Relaxed structures from a DFT study of Cl substituting for Al at the Σ9 (221)[1-10] symmetric tilt grain boundary in CsCl-type NiAl

They can include metastable forms and reference structures, such as a clean host or a free molecule. Learned potentials proposed many of the starting structures, and made any amorphous part.

A periodic cell (83 Al, 1 Cl and 84 Ni atoms), relaxed in r2SCAN with the first 21 atoms held:
168
Lattice="6.075 6.075 0 -6.075 6.075 0 0 0 27.7289" pbc="T T T"
Al -4.05 4.291 0.31
Al 0 4.291 0.31
Al 4.05 4.291 0.31
Ni 0 2.107 1.282
Ni -4.05 6.519 1.345
Ni 0 6.519 1.345
Ni 4.05 6.519 1.345
Ni -2.025 8.182 1.282
Ni 2.025 8.182 1.282
Ni -2.025 4.365 26.165
Ni 2.025 4.366 26.165
Ni 0 10.44 26.165
Ni -4.05 5.968 26.339
Ni 0 5.968 26.339
Ni 4.05 5.968 26.339
Al -2.025 2.268 27.45
Al 2.025 2.268 27.45
Al 0 8.343 27.45
Al 0 0.327 27.491
Al -2.025 6.402 27.491
Al 2.025 6.402 27.491
Al -2.026 5.579 2.277
Al 2.025 5.578 2.276
Al 0 11.659 2.277
Al -2.025 2.733 2.74
Al 2.023 2.733 2.74
Ni -4.05 4.204 2.728
Ni -0.003 4.2 2.735
Ni 4.046 4.203 2.728
Al -0.001 8.812 2.736
Ni 2.023 7.656 3.65
Ni -0.001 1.583 3.661
Ni -2.027 7.658 3.65
Al -4.051 6.256 4.003
Al -0.001 6.257 3.995
Al 4.049 6.256 4.002
Ni -2.024 4.804 4.523
Ni 2.021 4.804 4.523
Ni -0.002 10.884 4.52
Al -0.001 3.512 5.033
Al -2.027 9.598 5.016
Al 2.024 9.597 5.016
Ni -2.032 2.161 5.439
Ni 2.029 2.161 5.438
Ni -0.002 8.242 5.408
Al -0.001 0.795 5.95
Al -2.026 6.868 5.939
Al 2.023 6.868 5.939
Ni -4.045 5.534 6.408
Ni -0.001 5.534 6.391
Ni 4.043 5.534 6.409
Al -2.021 4.186 6.902
Al 2.018 4.186 6.902
Al -0.001 10.259 6.893
Ni -0.002 2.828 7.399
Ni -2.04 8.904 7.352
Ni 2.037 8.904 7.351
Al -4.061 7.559 7.831
Al -0.002 7.573 7.792
Al 4.057 7.559 7.831
Ni -0.002 0.13 8.355
Ni -2.034 6.213 8.358
Ni 2.03 6.213 8.357
Al -4.052 4.845 8.784
Al 4.048 4.844 8.784
Al -0.002 4.869 8.778
Ni -0.002 9.618 9.229
Ni -1.991 3.54 9.279
Ni 1.988 3.541 9.279
Al -2.081 8.235 9.717
Al 2.076 8.235 9.717
Al -0.002 2.107 9.782
Ni -0.001 6.867 10.058
Ni -4.043 6.835 10.16
Ni 4.04 6.835 10.159
Al -2.008 5.579 10.864
Al 2.003 5.578 10.863
Al -0.002 11.637 10.872
Ni -3.949 4.146 11.087
Ni -0.002 4.105 11.092
Ni 3.946 4.147 11.087
Al -1.998 2.803 11.632
Al 1.993 2.803 11.632
Cl -0.001 8.395 11.755
Ni -0.003 1.706 12.33
Ni -2.108 7.798 12.344
Ni 2.103 7.798 12.342
Ni -4.064 6.159 12.481
Ni -0.004 6.178 12.484
Ni 4.056 6.16 12.481
Al -0.004 3.818 13.598
Al -2.076 9.901 13.645
Al 2.068 9.901 13.645
Al -0.004 11.805 13.636
Al -2.032 5.753 13.652
Al 2.024 5.753 13.652
Al -4.073 7.872 14.183
Al 4.066 7.872 14.183
Al -0.013 7.877 14.285
Ni -2.009 3.984 15.184
Ni 2.001 3.984 15.184
Ni -4.052 5.652 15.24
Ni -0.004 5.653 15.224
Ni 4.043 5.652 15.241
Ni -0.004 10.045 15.162
Al -0.004 0.504 16.161
Al -2.029 6.573 16.175
Al 2.02 6.574 16.174
Al -0.004 3.348 16.644
Ni -4.052 7.958 16.62
Ni 4.047 7.959 16.621
Al -2.031 9.426 16.637
Al 2.024 9.427 16.638
Ni -0.003 7.957 16.666
Ni -0.004 10.569 17.54
Ni -2.032 4.494 17.554
Ni 2.026 4.494 17.554
Al -4.055 5.901 17.892
Al -0.004 5.89 17.896
Al 4.047 5.902 17.892
Ni -0.004 1.27 18.416
Ni -2.027 7.349 18.423
Ni 2.019 7.349 18.423
Al -2.028 2.56 18.922
Al 2.021 2.56 18.921
Al -0.004 8.646 18.94
Ni -0.003 3.915 19.328
Ni -2.03 9.995 19.323
Ni 2.023 9.996 19.324
Al -2.028 5.28 19.84
Al 2.021 5.28 19.84
Al -0.004 11.355 19.836
Ni -4.052 6.617 20.294
Ni -0.003 6.617 20.295
Ni 4.046 6.617 20.294
Al -0.003 1.895 20.794
Al -2.028 7.973 20.798
Al 2.022 7.973 20.797
Ni -2.028 3.249 21.279
Ni 2.022 3.249 21.279
Ni -0.003 9.33 21.285
Al -4.052 4.587 21.72
Al -0.003 4.586 21.721
Al 4.046 4.587 21.72
Ni -2.028 5.944 22.241
Ni 2.021 5.944 22.241
Ni -0.004 12.018 22.241
Al -4.052 7.293 22.668
Al -0.003 7.294 22.669
Al 4.047 7.293 22.668
Ni -0.002 2.533 23.18
Ni -2.028 8.611 23.182
Ni 2.023 8.611 23.181
Al -2.026 3.951 23.653
Al 2.023 3.951 23.653
Al -0.002 10.027 23.655
Ni -4.051 5.303 24.034
Ni -0.002 5.305 24.034
Ni 4.047 5.304 24.034
Al -0.002 0.495 24.752
Al -2.026 6.57 24.751
Al 2.023 6.57 24.751
Ni -4.053 8.038 24.969
Ni -0.003 8.038 24.97
Ni 4.047 8.037 24.969
Al -0.001 3.268 25.518
Al -2.026 9.344 25.519
Al 2.024 9.343 25.519

A periodic cell (83 Al, 1 Cl and 84 Ni atoms), relaxed in r2SCAN with the first 21 atoms held:
168
Lattice="6.075 6.075 0 -6.075 6.075 0 0 0 27.7289" pbc="T T T"
Al -4.05 4.291 0.31
Al 0 4.291 0.31
Al 4.05 4.291 0.31
Ni 0 2.107 1.282
Ni -4.05 6.519 1.345
Ni 0 6.519 1.345
Ni 4.05 6.519 1.345
Ni -2.025 8.182 1.282
Ni 2.025 8.182 1.282
Ni -2.025 4.365 26.165
Ni 2.025 4.366 26.165
Ni 0 10.44 26.165
Ni -4.05 5.968 26.339
Ni 0 5.968 26.339
Ni 4.05 5.968 26.339
Al -2.025 2.268 27.45
Al 2.025 2.268 27.45
Al 0 8.343 27.45
Al 0 0.327 27.491
Al -2.025 6.402 27.491
Al 2.025 6.402 27.491
Al -2.024 5.57 2.273
Al 2.024 5.569 2.273
Al 0 11.641 2.271
Al -2.027 2.726 2.739
Al 2.025 2.726 2.74
Ni -4.05 4.194 2.729
Ni -0.003 4.194 2.73
Ni 4.047 4.194 2.729
Al -0.001 8.801 2.739
Ni -0.002 1.567 3.645
Ni -2.024 7.646 3.647
Ni 2.022 7.645 3.648
Al -4.05 6.244 3.993
Al -0.001 6.244 3.997
Al 4.048 6.244 3.994
Ni -2.029 4.789 4.519
Ni 2.026 4.789 4.519
Ni -0.002 10.865 4.516
Al -0.001 3.495 5.018
Al -2.025 9.577 5.022
Al 2.022 9.577 5.022
Ni -2.033 2.145 5.423
Ni 2.03 2.145 5.422
Ni -0.001 8.226 5.421
Al -0.001 0.779 5.925
Al -2.024 6.852 5.934
Al 2.021 6.851 5.935
Ni -4.047 5.52 6.395
Ni -0.002 5.5 6.391
Ni 4.045 5.52 6.397
Al -2.031 4.157 6.893
Al 2.026 4.157 6.893
Al -0.002 10.241 6.896
Ni -0.003 2.794 7.37
Ni -2.035 8.877 7.375
Ni 2.03 8.876 7.375
Al -4.051 7.546 7.815
Al -0.003 7.524 7.794
Al 4.046 7.545 7.818
Ni -0.002 0.141 8.282
Ni -2.026 6.169 8.336
Ni 2.022 6.168 8.338
Al -4.076 4.838 8.775
Al -0.003 4.805 8.756
Al 4.071 4.839 8.779
Ni -0.002 9.492 9.223
Ni -2.034 3.521 9.277
Ni 2.028 3.521 9.275
Al -0.004 2.091 9.776
Al -2.024 8.18 9.759
Al 2.019 8.179 9.761
Ni -0.002 6.779 10.083
Ni -3.995 6.867 10.11
Ni 3.992 6.864 10.117
Al -2.018 5.583 10.882
Al 2.013 5.582 10.883
Ni -4 4.088 11.111
Ni -0.002 4.125 11.076
Ni 3.997 4.088 11.112
Cl 0.018 11.4 11.497
Al -2.014 2.793 11.617
Al 2.006 2.793 11.615
Al -0.005 8.695 11.577
Ni -2.054 7.821 12.342
Ni 2.044 7.821 12.342
Ni -0.004 1.832 12.444
Ni -4.041 6.228 12.465
Ni -0.005 6.206 12.459
Ni 4.031 6.225 12.47
Al -0.004 3.88 13.612
Al -2.034 5.786 13.645
Al 2.024 5.787 13.646
Al -2.065 9.871 13.664
Al 2.058 9.866 13.669
Al -0.005 11.948 13.791
Al -4.095 7.91 14.198
Al -0.006 7.894 14.172
Al 4.088 7.91 14.199
Ni -2.023 4.021 15.191
Ni 2.017 4.02 15.191
Ni -4.064 5.67 15.226
Ni -0.004 5.68 15.233
Ni 4.056 5.67 15.227
Ni -0.003 10.067 15.168
Al -0.003 0.54 16.232
Al -2.034 6.597 16.165
Al 2.028 6.598 16.165
Al -0.003 3.376 16.645
Ni -4.046 7.984 16.631
Ni -0.002 7.974 16.614
Ni 4.043 7.985 16.632
Al -2.024 9.449 16.649
Al 2.019 9.45 16.651
Ni -2.027 4.518 17.561
Ni 2.023 4.518 17.561
Ni -0.002 10.592 17.551
Al -4.049 5.922 17.902
Al -0.003 5.92 17.887
Al 4.043 5.921 17.902
Ni -0.003 1.304 18.449
Ni -2.027 7.368 18.415
Ni 2.022 7.368 18.416
Al -2.029 2.583 18.931
Al 2.025 2.583 18.931
Al -0.002 8.656 18.917
Ni -0.001 3.942 19.329
Ni -2.026 10.012 19.327
Ni 2.023 10.012 19.326
Al -2.028 5.299 19.845
Al 2.024 5.299 19.844
Al -0.002 11.372 19.843
Ni -4.054 6.634 20.3
Ni -0.002 6.633 20.286
Ni 4.05 6.634 20.3
Al -0.002 1.916 20.808
Al -2.027 7.986 20.795
Al 2.022 7.987 20.795
Ni -2.03 3.267 21.285
Ni 2.024 3.267 21.285
Ni -0.003 9.337 21.277
Al -4.054 4.6 21.722
Al -0.003 4.603 21.722
Al 4.049 4.6 21.722
Ni -2.031 5.957 22.244
Ni 2.024 5.957 22.244
Ni -0.004 12.031 22.247
Al -4.053 7.306 22.671
Al -0.003 7.304 22.665
Al 4.048 7.306 22.671
Ni -0.003 2.547 23.186
Ni -2.028 8.619 23.181
Ni 2.022 8.619 23.18
Al -2.027 3.961 23.656
Al 2.023 3.961 23.656
Al -0.002 10.033 23.653
Ni -4.055 5.313 24.034
Ni -0.002 5.317 24.033
Ni 4.049 5.313 24.034
Al -0.002 0.502 24.754
Al -2.028 6.577 24.753
Al 2.024 6.577 24.753
Ni -4.053 8.044 24.97
Ni -0.003 8.041 24.968
Ni 4.047 8.043 24.971
Al -0.001 3.276 25.518
Al -2.026 9.349 25.517
Al 2.024 9.349 25.517

A periodic cell (83 Al, 1 Cl and 84 Ni atoms), relaxed in r2SCAN with the first 21 atoms held:
168
Lattice="6.075 6.075 0 -6.075 6.075 0 0 0 27.7289" pbc="T T T"
Al -4.05 4.291 0.31
Al 0 4.291 0.31
Al 4.05 4.291 0.31
Ni 0 2.107 1.282
Ni -4.05 6.519 1.345
Ni 0 6.519 1.345
Ni 4.05 6.519 1.345
Ni -2.025 8.182 1.282
Ni 2.025 8.182 1.282
Ni -2.025 4.365 26.165
Ni 2.025 4.366 26.165
Ni 0 10.44 26.165
Ni -4.05 5.968 26.339
Ni 0 5.968 26.339
Ni 4.05 5.968 26.339
Al -2.025 2.268 27.45
Al 2.025 2.268 27.45
Al 0 8.343 27.45
Al 0 0.327 27.491
Al -2.025 6.402 27.491
Al 2.025 6.402 27.491
Al -2.025 5.578 2.276
Al 2.023 5.576 2.276
Al -0.003 11.658 2.275
Al -2.029 2.734 2.739
Al 2.024 2.735 2.739
Ni -4.055 4.202 2.729
Ni -0.005 4.2 2.735
Ni 4.047 4.203 2.731
Al -0.002 8.81 2.738
Ni 2.017 7.654 3.65
Ni -0.007 1.59 3.655
Ni -2.022 7.657 3.651
Al -4.054 6.26 3.988
Al -0.003 6.254 4.003
Al 4.046 6.259 3.996
Ni -2.029 4.804 4.523
Ni 2.02 4.806 4.526
Ni -0.005 10.88 4.518
Al -0.005 3.519 5.035
Al -2.029 9.592 5.023
Al 2.019 9.59 5.018
Ni -2.033 2.163 5.428
Ni 2.022 2.161 5.418
Ni -0.005 8.236 5.43
Al -0.009 0.801 5.941
Al -2.028 6.87 5.939
Al 2.018 6.871 5.941
Ni -4.058 5.537 6.373
Ni -0.007 5.538 6.417
Ni 4.043 5.537 6.396
Al -2.033 4.183 6.902
Al 2.013 4.176 6.899
Al -0.01 10.258 6.89
Ni -0.015 2.829 7.397
Ni -2.033 8.894 7.373
Ni 2.013 8.905 7.365
Al -4.063 7.565 7.797
Al -0.01 7.568 7.836
Al 4.034 7.566 7.829
Ni -0.022 0.128 8.345
Ni -2.027 6.214 8.343
Ni 2.004 6.198 8.338
Al -4.061 4.856 8.749
Al 4.027 4.844 8.757
Al -0.013 4.867 8.8
Ni 2.004 3.522 9.285
Ni -2.03 3.556 9.293
Ni -0.025 9.63 9.269
Al 2.013 8.219 9.716
Al -0.011 2.11 9.766
Al -2.035 8.205 9.765
Ni -4.059 6.845 10.07
Ni 4.007 6.797 10.136
Ni -0.004 6.872 10.179
Al 1.992 5.549 10.856
Al -2.025 5.598 10.88
Al -0.012 11.684 10.866
Ni -4.067 4.171 11.028
Ni -0.025 4.094 11.102
Ni 4.008 4.138 11.068
Al -1.999 2.707 11.555
Al 2.019 2.78 11.628
Al -0.032 8.945 11.615
Ni 1.948 7.681 12.074
Ni -2.003 7.83 12.311
Ni 0 1.741 12.4
Ni -4.036 6.327 12.372
Ni -0.026 6.167 12.503
Ni 4.095 6.205 12.486
Al 0.09 3.865 13.579
Al -2.086 5.821 13.648
Al 2.05 5.78 13.62
Cl 2.638 9.32 13.585
Al -2.036 9.922 13.573
Al 0.133 11.71 13.59
Al -4.073 7.854 14.21
Al -0.187 7.886 14.183
Al -1.613 1.735 14.254
Ni -1.964 3.996 15.19
Ni 2.052 4 15.167
Ni -0.003 5.67 15.197
Ni 4.041 5.674 15.189
Ni -0.11 10.07 15.233
Ni -4.042 5.605 15.309
Al 0.024 0.465 16.167
Al -2.028 6.588 16.172
Al 2.038 6.588 16.152
Al 0.017 3.35 16.619
Ni 4.082 7.948 16.628
Ni -4.05 7.975 16.639
Ni 0.028 7.97 16.59
Al -2.034 9.422 16.667
Al 2.04 9.411 16.743
Ni -2.011 4.513 17.548
Ni 2.023 4.512 17.544
Ni 0.029 10.577 17.568
Al -4.035 5.912 17.912
Al 0.011 5.916 17.885
Al 4.06 5.895 17.887
Ni 0.012 1.272 18.418
Ni 2.043 7.332 18.417
Ni -2.013 7.356 18.414
Al -2.018 2.567 18.922
Al 2.034 2.571 18.929
Al 0.017 8.629 18.918
Ni 0.003 3.926 19.308
Ni -2.007 9.993 19.317
Ni 2.033 9.996 19.343
Al -2.02 5.286 19.84
Al 2.033 5.276 19.841
Al 0.009 11.358 19.849
Ni -4.049 6.624 20.309
Ni 0.006 6.615 20.295
Ni 4.059 6.616 20.288
Al 0.003 1.904 20.793
Al -2.018 7.975 20.794
Al 2.032 7.969 20.795
Ni 2.028 3.249 21.285
Ni -2.022 3.254 21.278
Ni 0.007 9.322 21.281
Al -4.046 4.588 21.727
Al 0.003 4.587 21.716
Al 4.055 4.586 21.718
Ni -2.023 5.947 22.243
Ni 2.028 5.941 22.24
Ni 0.002 12.024 22.243
Al -4.047 7.297 22.673
Al 0.004 7.293 22.668
Al 4.052 7.295 22.665
Ni 0 2.539 23.18
Ni -2.019 8.612 23.18
Ni 2.026 8.609 23.182
Al -2.024 3.952 23.653
Al 2.029 3.952 23.654
Al 0.004 10.027 23.653
Ni -4.047 5.306 24.035
Ni 0.001 5.304 24.033
Ni 4.055 5.308 24.031
Al 0.002 0.496 24.753
Al -2.023 6.571 24.752
Al 2.027 6.569 24.751
Ni -4.049 8.04 24.97
Ni 0 8.039 24.969
Ni 4.051 8.038 24.968
Al 0.001 3.27 25.518
Al -2.024 9.347 25.517
Al 2.026 9.344 25.518

A slab (83 Al, 1 Cl and 84 Ni atoms), relaxed in r2SCAN with the first 21 atoms held:
168
Lattice="6.075 6.075 0 -6.075 6.075 0 0 0 39.63" pbc="T T F"
Ni -2.024 4.349 16.581
Ni 2.026 4.349 16.581
Ni 0.001 10.424 16.581
Ni -4.049 5.957 16.733
Ni 0.001 5.957 16.733
Ni 4.051 5.957 16.733
Al -2.024 2.251 17.849
Al 2.026 2.251 17.849
Al 0.001 8.326 17.849
Al 0.001 0.313 17.891
Al -2.024 6.388 17.891
Al 2.026 6.388 17.891
Al -4.049 4.27 18.435
Al 0.001 4.27 18.435
Al 4.051 4.27 18.435
Ni 0.001 2.087 19.417
Ni -2.024 8.162 19.417
Ni 2.026 8.162 19.417
Ni -4.049 6.499 19.472
Ni 0.001 6.499 19.472
Ni 4.051 6.499 19.472
Al 0.003 0.609 6.496
Al -2.022 6.684 6.496
Al 2.028 6.684 6.496
Ni -4.046 8.02 7.013
Ni 0.004 8.02 7.013
Ni 4.053 8.02 7.014
Al 0.003 3.303 7.236
Al -2.022 9.378 7.236
Al 2.028 9.378 7.236
Ni -2.022 4.576 7.86
Ni 2.028 4.576 7.86
Ni 0.003 10.651 7.86
Al -4.048 5.935 8.208
Al 0.002 5.935 8.208
Al 4.052 5.935 8.208
Ni 0.002 1.224 8.837
Ni -2.023 7.299 8.837
Ni 2.027 7.299 8.837
Al -2.024 2.573 9.283
Al 2.026 2.573 9.283
Al 0.001 8.648 9.283
Ni 0.002 3.939 9.694
Ni -2.023 10.014 9.694
Ni 2.027 10.014 9.694
Al -2.024 5.276 10.21
Al 2.026 5.276 10.21
Al 0.001 11.351 10.211
Ni -4.048 6.617 10.672
Ni 0.002 6.617 10.672
Ni 4.051 6.617 10.672
Al 0.001 1.906 11.177
Al -2.024 7.981 11.177
Al 2.026 7.981 11.177
Ni -2.024 3.257 11.645
Ni 2.026 3.257 11.645
Ni 0.001 9.332 11.645
Al -4.049 4.59 12.102
Al 0.001 4.59 12.102
Al 4.051 4.59 12.102
Ni -2.025 5.953 12.623
Ni 2.025 5.953 12.623
Ni 0 12.028 12.624
Al -4.049 7.306 13.047
Al 0.001 7.306 13.047
Al 4.05 7.306 13.047
Ni 0 2.539 13.568
Ni -2.025 8.614 13.568
Ni 2.025 8.614 13.568
Al -2.025 3.952 14.038
Al 2.025 3.952 14.038
Al 0 10.027 14.038
Ni -4.051 5.315 14.409
Ni -0.001 5.315 14.409
Ni 4.049 5.315 14.409
Al 0 0.491 15.147
Al -2.025 6.566 15.147
Al 2.025 6.566 15.147
Ni -4.051 8.033 15.359
Ni -0.001 8.033 15.359
Ni 4.049 8.033 15.359
Al 0.001 3.279 15.897
Al -2.024 9.354 15.898
Al 2.026 9.353 15.898
Al -2.025 5.573 20.413
Al 2.027 5.573 20.413
Al 0.001 11.647 20.412
Al -2.024 2.722 20.872
Al 2.024 2.722 20.872
Ni -4.049 4.189 20.869
Ni -0.001 4.191 20.863
Ni 4.048 4.189 20.868
Al 0 8.796 20.871
Ni 0 1.577 21.798
Ni -2.03 7.654 21.799
Ni 2.029 7.654 21.8
Al -4.05 6.249 22.138
Al 4.051 6.249 22.138
Al 0 6.253 22.129
Ni -2.025 4.805 22.664
Ni 2.025 4.806 22.664
Ni 0 10.87 22.659
Al 0 3.514 23.16
Al -2.026 9.59 23.171
Al 2.027 9.59 23.171
Ni -2.024 2.156 23.58
Ni 2.023 2.156 23.581
Ni 0 8.23 23.569
Al 0 0.787 24.085
Al -2.026 6.869 24.094
Al 2.027 6.869 24.094
Ni -4.049 5.537 24.548
Ni 0 5.536 24.523
Ni 4.05 5.537 24.547
Al -2.026 4.184 25.044
Al 2.025 4.184 25.043
Al 0 10.254 25.038
Ni 0 2.816 25.502
Ni -2.032 8.899 25.528
Ni 2.032 8.899 25.528
Al -4.051 7.565 25.986
Al 0 7.558 25.972
Al 4.051 7.565 25.986
Ni 0 0.132 26.49
Ni -2.029 6.207 26.513
Ni 2.03 6.208 26.512
Al -4.053 4.855 26.931
Al 0 4.859 26.888
Al 4.051 4.855 26.931
Ni -2.019 3.567 27.424
Ni 2.019 3.567 27.424
Ni 0 9.613 27.402
Al 0 2.132 27.901
Al -2.032 8.208 27.905
Al 2.031 8.208 27.905
Ni -4.051 6.825 28.318
Ni -0.001 6.81 28.29
Ni 4.049 6.825 28.317
Al 0 11.668 29.02
Al -2.029 5.607 29.143
Al 2.03 5.607 29.143
Ni 0.001 4.183 29.187
Ni -4.065 4.142 29.266
Ni 4.068 4.142 29.266
Al -1.992 2.809 29.705
Al 1.995 2.81 29.704
Al 0.001 8.832 29.676
Ni 0.002 1.681 30.438
Ni -2.074 7.823 30.418
Ni 2.077 7.823 30.418
Ni -4.083 6.192 30.66
Ni 4.088 6.193 30.659
Ni 0.003 6.307 30.671
Ni 0.003 10.662 31.27
Al 0.001 3.957 31.586
Al -3.765 3.881 31.711
Al 3.769 3.881 31.71
Al -1.797 1.911 32.246
Al 1.8 1.911 32.245
Al -2.196 6.17 32.161
Al 2.201 6.17 32.161
Al 0.001 8.178 32.202
Ni -4.678 5.763 32.957
Ni 4.681 5.761 32.957
Ni -1.802 4.088 33.128
Ni 1.805 4.088 33.128
Ni 0.002 5.853 33.061
Cl 0.002 11.812 34.652

A slab (84 Al and 84 Ni atoms), relaxed in r2SCAN with the first 21 atoms held:
168
Lattice="6.075 6.075 0 -6.075 6.075 0 0 0 39.63" pbc="T T F"
Ni -2.024 4.349 16.581
Ni 2.026 4.349 16.581
Ni 0.001 10.424 16.581
Ni -4.049 5.957 16.733
Ni 0.001 5.957 16.733
Ni 4.051 5.957 16.733
Al -2.024 2.251 17.849
Al 2.026 2.251 17.849
Al 0.001 8.326 17.849
Al 0.001 0.313 17.891
Al -2.024 6.388 17.891
Al 2.026 6.388 17.891
Al -4.049 4.27 18.435
Al 0.001 4.27 18.435
Al 4.051 4.27 18.435
Ni 0.001 2.087 19.417
Ni -2.024 8.162 19.417
Ni 2.026 8.162 19.417
Ni -4.049 6.499 19.472
Ni 0.001 6.499 19.472
Ni 4.051 6.499 19.472
Al 0.003 0.61 6.496
Al -2.022 6.685 6.496
Al 2.028 6.685 6.496
Ni -4.046 8.02 7.014
Ni 0.004 8.02 7.014
Ni 4.053 8.02 7.014
Al 0.003 3.304 7.236
Al -2.022 9.379 7.236
Al 2.028 9.379 7.236
Ni -2.022 4.577 7.86
Ni 2.028 4.577 7.86
Ni 0.003 10.652 7.86
Al -4.048 5.936 8.208
Al 0.002 5.936 8.209
Al 4.052 5.936 8.208
Ni 0.002 1.225 8.837
Ni -2.023 7.3 8.837
Ni 2.027 7.3 8.837
Al -2.024 2.574 9.283
Al 2.026 2.574 9.283
Al 0.001 8.649 9.283
Ni 0.002 3.94 9.694
Ni -2.023 10.015 9.694
Ni 2.027 10.015 9.694
Al -2.024 5.277 10.21
Al 2.026 5.277 10.21
Al 0.001 11.352 10.211
Ni -4.048 6.618 10.672
Ni 0.001 6.618 10.672
Ni 4.051 6.618 10.672
Al 0.001 1.907 11.177
Al -2.024 7.982 11.177
Al 2.026 7.982 11.177
Ni -2.024 3.257 11.645
Ni 2.026 3.257 11.645
Ni 0.001 9.332 11.645
Al -4.049 4.591 12.102
Al 0.001 4.591 12.102
Al 4.051 4.591 12.102
Ni -2.025 5.954 12.623
Ni 2.025 5.954 12.623
Ni 0 12.029 12.624
Al -4.049 7.306 13.047
Al 0 7.306 13.047
Al 4.05 7.306 13.047
Ni 0 2.539 13.568
Ni -2.025 8.614 13.568
Ni 2.025 8.614 13.568
Al -2.025 3.953 14.038
Al 2.025 3.953 14.038
Al 0 10.028 14.038
Ni -4.051 5.316 14.409
Ni -0.001 5.316 14.409
Ni 4.049 5.316 14.409
Al 0 0.491 15.147
Al -2.025 6.566 15.147
Al 2.025 6.566 15.147
Ni -4.051 8.033 15.359
Ni -0.001 8.033 15.359
Ni 4.049 8.033 15.359
Al 0.001 3.279 15.897
Al -2.024 9.354 15.898
Al 2.026 9.354 15.898
Al -2.025 5.574 20.412
Al 2.027 5.574 20.412
Al 0.001 11.646 20.413
Al -2.022 2.721 20.874
Al 2.022 2.721 20.874
Ni -4.048 4.189 20.869
Ni 0 4.191 20.864
Ni 4.047 4.189 20.868
Al 0 8.799 20.872
Ni 0 1.571 21.8
Ni -2.03 7.658 21.798
Ni 2.03 7.657 21.798
Al -4.048 6.248 22.142
Al 4.05 6.248 22.141
Al 0 6.256 22.126
Ni -2.022 4.802 22.66
Ni 2.022 4.803 22.66
Ni 0 10.877 22.665
Al 0 3.508 23.161
Al -2.027 9.593 23.171
Al 2.027 9.593 23.172
Ni -2.025 2.152 23.583
Ni 2.024 2.152 23.583
Ni 0 8.235 23.569
Al 0 0.785 24.098
Al -2.026 6.871 24.091
Al 2.025 6.871 24.091
Ni -0.001 5.533 24.511
Ni -4.046 5.538 24.555
Ni 4.046 5.538 24.555
Al -2.026 4.181 25.039
Al 2.025 4.181 25.04
Al -0.001 10.262 25.045
Ni -0.001 2.81 25.506
Ni -2.033 8.906 25.527
Ni 2.031 8.906 25.527
Al -4.053 7.563 25.996
Al -0.001 7.562 25.961
Al 4.051 7.563 25.996
Ni 0 0.139 26.526
Ni -2.033 6.202 26.499
Ni 2.032 6.202 26.501
Al -0.001 4.842 26.874
Al -4.057 4.867 26.943
Al 4.054 4.867 26.943
Ni -2.031 3.567 27.423
Ni 2.028 3.566 27.424
Ni -0.001 9.627 27.406
Al -0.002 2.144 27.907
Al -2.035 8.206 27.884
Al 2.032 8.206 27.885
Ni -0.002 6.774 28.25
Ni -4.06 6.844 28.348
Ni 4.057 6.843 28.349
Al -2.052 5.603 29.098
Al 2.048 5.603 29.099
Al -0.001 11.676 29.105
Ni 0 4.188 29.191
Ni -4.078 4.131 29.264
Ni 4.077 4.131 29.265
Al -0.001 8.743 29.64
Al -1.986 2.846 29.73
Al 1.983 2.846 29.73
Ni -0.002 1.786 30.445
Ni -2.125 7.804 30.358
Ni 2.122 7.805 30.359
Ni 0 6.28 30.597
Ni -4.161 6.182 30.717
Ni 4.16 6.181 30.717
Ni -0.002 10.411 31.305
Al -3.804 3.847 31.695
Al 3.801 3.847 31.695
Al -0.001 3.905 31.657
Al -1.997 6.106 31.964
Al 1.996 6.107 31.965
Al -0.003 8.093 32.2
Al -4.009 7.995 32.329
Al 4.007 7.995 32.328
Al 0 0.303 32.395
Ni -0.001 5.772 33.132
Ni -1.912 4.129 33.162
Ni 1.909 4.129 33.162
Ni -3.948 5.701 33.156
Ni 3.948 5.701 33.156
